Relaxed surfaces of NTi2MoC2 (P63/mmc)

Miller indices refer to the conventional cell with roughly a = 3.0 Å, c = 15.3 Å. A slab's termination, or an adsorbate's site, needn't be the most stable one. Unless it was free, the lattice is the bulk crystal's, which may come from another functional.

A (10-10) slab (16 C, 8 Mo, 8 N and 16 Ti atoms), relaxed in r2SCAN:
48
Lattice="3.002 0 0 0 15.2265 0 0 0 27.6991" pbc="T T F"
Mo 0 11.42 7.61
C 1.501 10.083 8.241
C 1.501 12.757 8.241
Ti 0 8.929 9.2
Ti 0 13.911 9.2
N 1.501 7.659 9.981
Mo 1.501 11.42 10.039
N 1.501 15.18 9.981
Ti 0 1.175 10.894
Ti 0 6.438 10.894
C 0 10.114 10.867
C 0 12.726 10.867
C 1.501 2.486 11.536
C 1.501 5.127 11.536
Ti 1.501 8.898 11.757
Ti 1.501 13.942 11.757
Mo 0 3.807 12.389
N 0 0.006 12.545
N 0 7.607 12.545
Mo 0 11.42 12.639
Ti 1.501 1.269 13.406
Ti 1.501 6.344 13.406
C 1.501 10.132 13.499
C 1.501 12.707 13.499
C 0 2.519 14.2
C 0 5.094 14.2
Ti 0 8.883 14.293
Ti 0 13.957 14.293
Mo 1.501 3.807 15.06
N 1.501 7.619 15.154
N 1.501 15.22 15.154
Mo 1.501 11.42 15.31
Ti 0 1.285 15.942
Ti 0 6.328 15.942
C 0 10.099 16.163
C 0 12.74 16.163
C 1.501 2.501 16.832
C 1.501 5.113 16.832
Ti 1.501 8.788 16.805
Ti 1.501 14.052 16.805
N 0 0.046 17.718
Mo 0 3.807 17.66
N 0 7.567 17.718
Ti 1.501 1.315 18.499
Ti 1.501 6.298 18.499
C 0 2.47 19.458
C 0 5.144 19.458
Mo 1.501 3.807 20.089

A (10-11) slab (16 C, 8 Mo, 8 N and 16 Ti atoms), relaxed in r2SCAN with the first 22 atoms held:
48
Lattice="3.002 0 0 1.501 15.4469 0 0 0 27.7215" pbc="T T F"
C 3.002 1.302 11.61
C 3.002 3.869 12.048
C 1.501 8.952 12.037
N 3.002 14.134 12.043
C 1.501 11.52 12.475
Mo 1.501 2.44 12.683
Ti 3.002 7.567 12.68
Ti 1.501 15.218 13.107
N 1.501 6.192 13.324
Ti 3.002 12.613 13.541
Ti 3.002 4.817 13.968
Mo 1.501 9.944 13.965
C 1.501 0.864 14.173
C 1.501 3.432 14.611
C 3.002 8.515 14.6
N 1.501 13.697 14.605
C 3.002 11.082 15.038
Mo 3.002 2.002 15.246
Ti 1.501 7.13 15.242
Ti 3.002 14.78 15.67
N 3.002 5.754 15.887
Ti 1.501 12.176 16.104
C 1.501 12.249 7.601
Ti 3.002 13.368 8.468
Mo 1.501 10.913 8.955
C 3.002 9.334 9.394
N 1.501 14.559 9.516
C 3.002 11.964 9.973
Ti 1.501 8.096 10.157
Ti 1.501 0.143 10.64
N 3.002 6.634 10.795
Ti 1.501 13.023 11.004
Mo 3.002 10.369 11.438
Ti 1.501 5.276 11.519
Mo 3.002 9.318 16.43
Ti 1.501 4.368 16.479
C 3.002 0.406 16.746
C 3.002 3.004 17.177
N 3.002 13.243 17.169
C 1.501 8.12 17.257
Ti 3.002 6.657 17.699
Mo 1.501 1.564 17.779
Ti 1.501 14.395 18.176
N 1.501 5.298 18.432
Ti 3.002 3.908 19.001
C 3.002 15.382 19.316
C 1.501 2.594 19.752
Mo 3.002 1.156 20.155

A (20-21) slab (32 C, 16 Mo, 16 N and 32 Ti atoms), relaxed in r2SCAN with the first 52 atoms held:
96
Lattice="3.002 0 0 1.501 30.5638 0 0 0 28.6205" pbc="T T F"
N 1.501 30.122 11.559
Ti 3.002 21.22 11.669
Mo 3.002 3.351 11.883
Ti 1.501 13.56 11.885
C 3.002 24.957 11.988
N 3.002 7.143 12.207
C 1.501 17.298 12.204
C 3.002 27.553 12.21
C 1.501 19.893 12.426
Ti 1.501 0.727 12.529
Mo 3.002 10.936 12.531
Ti 1.501 23.631 12.745
N 3.002 14.729 12.855
Ti 1.501 5.827 12.964
Mo 3.002 18.522 13.178
Ti 1.501 28.732 13.18
C 1.501 9.565 13.283
C 3.002 1.905 13.499
C 1.501 12.16 13.505
N 3.002 22.315 13.502
C 3.002 4.501 13.721
Ti 1.501 15.898 13.824
Mo 3.002 26.108 13.826
Ti 3.002 8.239 14.04
N 3.002 29.9 14.15
Ti 1.501 20.998 14.26
Mo 1.501 3.129 14.474
Ti 3.002 13.339 14.475
C 1.501 24.736 14.579
N 1.501 6.922 14.797
C 3.002 17.077 14.795
C 1.501 27.332 14.8
C 3.002 19.672 15.016
Ti 3.002 0.505 15.119
Mo 1.501 10.715 15.121
Ti 3.002 23.41 15.335
N 1.501 14.508 15.445
Ti 3.002 5.606 15.555
Mo 1.501 18.301 15.769
Ti 3.002 28.51 15.771
C 3.002 9.344 15.874
C 1.501 1.684 16.09
C 3.002 11.939 16.095
N 1.501 22.094 16.093
C 1.501 4.28 16.311
Ti 3.002 15.677 16.415
Mo 1.501 25.886 16.416
Ti 1.501 8.017 16.63
N 1.501 29.679 16.74
Ti 3.002 20.777 16.85
Mo 3.002 2.908 17.064
Ti 1.501 13.118 17.066
Mo 3.002 11.341 7.578
C 1.501 9.944 8.098
C 1.501 12.639 8.31
Mo 3.002 26.536 8.86
Ti 3.002 8.691 8.961
Ti 3.002 13.731 9.363
C 1.501 25.138 9.374
N 1.501 7.344 9.64
C 1.501 27.821 9.599
Mo 1.501 11.149 9.971
Ti 3.002 23.894 10.225
N 1.501 14.949 10.275
Ti 3.002 6.037 10.481
C 3.002 9.764 10.691
Ti 3.002 28.893 10.655
C 3.002 12.396 10.902
N 1.501 22.523 10.882
C 1.501 4.574 11.024
Ti 3.002 16.079 11.341
Mo 1.501 26.323 11.265
Ti 1.501 8.45 11.498
C 3.002 24.502 17.237
N 3.002 6.707 17.397
C 1.501 16.831 17.405
C 3.002 27.123 17.459
C 1.501 19.461 17.624
Ti 1.501 0.315 17.689
Ti 1.501 23.164 17.827
Ti 1.501 5.287 18.123
N 3.002 14.26 18.066
Mo 3.002 18.075 18.339
Ti 1.501 28.352 18.279
C 3.002 1.447 18.64
N 3.002 21.859 18.677
C 3.002 4.119 18.994
Ti 1.501 15.495 18.951
N 3.002 29.483 19.309
Ti 1.501 20.514 19.37
Mo 1.501 2.585 19.566
C 3.002 16.584 20
C 3.002 19.27 20.228
Ti 3.002 0.182 20.255
Mo 1.501 17.871 20.739
C 1.501 1.369 21.029

A (10-12) slab (20 C, 10 Mo, 10 N and 20 Ti atoms), relaxed in r2SCAN:
60
Lattice="3.002 0 0 0 16.0898 0 0 0 29.4402" pbc="T T F"
C 1.501 11.498 7.559
Ti 0 12.449 8.552
Mo 1.501 9.987 8.728
C 0 8.395 8.914
Ti 1.501 7.048 9.462
N 0 5.556 9.842
N 1.501 13.523 9.766
C 0 10.876 9.889
Ti 1.501 4.103 10.317
C 0 2.597 10.515
Ti 0 14.374 10.906
Mo 1.501 1.284 11.133
Mo 0 9.104 11.118
Ti 1.501 11.769 11.068
C 1.501 7.597 11.449
Ti 0 6.159 11.884
C 1.501 15.405 12.097
N 0 12.762 12.22
N 1.501 4.699 12.266
C 1.501 10.08 12.343
Ti 0 3.225 12.661
C 1.501 1.759 13.084
Mo 0 0.214 13.439
Ti 1.501 13.689 13.406
Mo 1.501 8.283 13.537
Ti 0 10.979 13.541
C 0 6.78 13.936
Ti 1.501 5.294 14.354
N 0 3.844 14.72
N 1.501 11.889 14.72
C 0 14.538 14.66
C 0 9.24 14.78
Ti 1.501 2.395 15.087
C 0 0.908 15.504
Ti 0 12.799 15.899
Mo 1.501 15.495 15.903
Mo 0 7.474 16.001
Ti 1.501 10.089 16.034
C 1.501 5.929 16.356
Ti 0 4.463 16.779
C 1.501 13.698 17.097
N 1.501 2.989 17.174
N 0 11.016 17.22
C 1.501 8.373 17.343
Ti 0 1.529 17.557
C 1.501 0.091 17.991
Mo 1.501 6.404 18.307
Mo 0 14.674 18.322
Ti 1.501 12.009 18.372
Ti 0 9.404 18.534
C 0 5.092 18.926
Ti 1.501 3.586 19.123
N 0 2.132 19.598
C 0 12.902 19.551
N 1.501 10.255 19.674
Ti 1.501 0.64 19.979
C 0 15.383 20.527
Mo 1.501 13.791 20.712
Ti 0 11.329 20.888
C 1.501 12.28 21.882
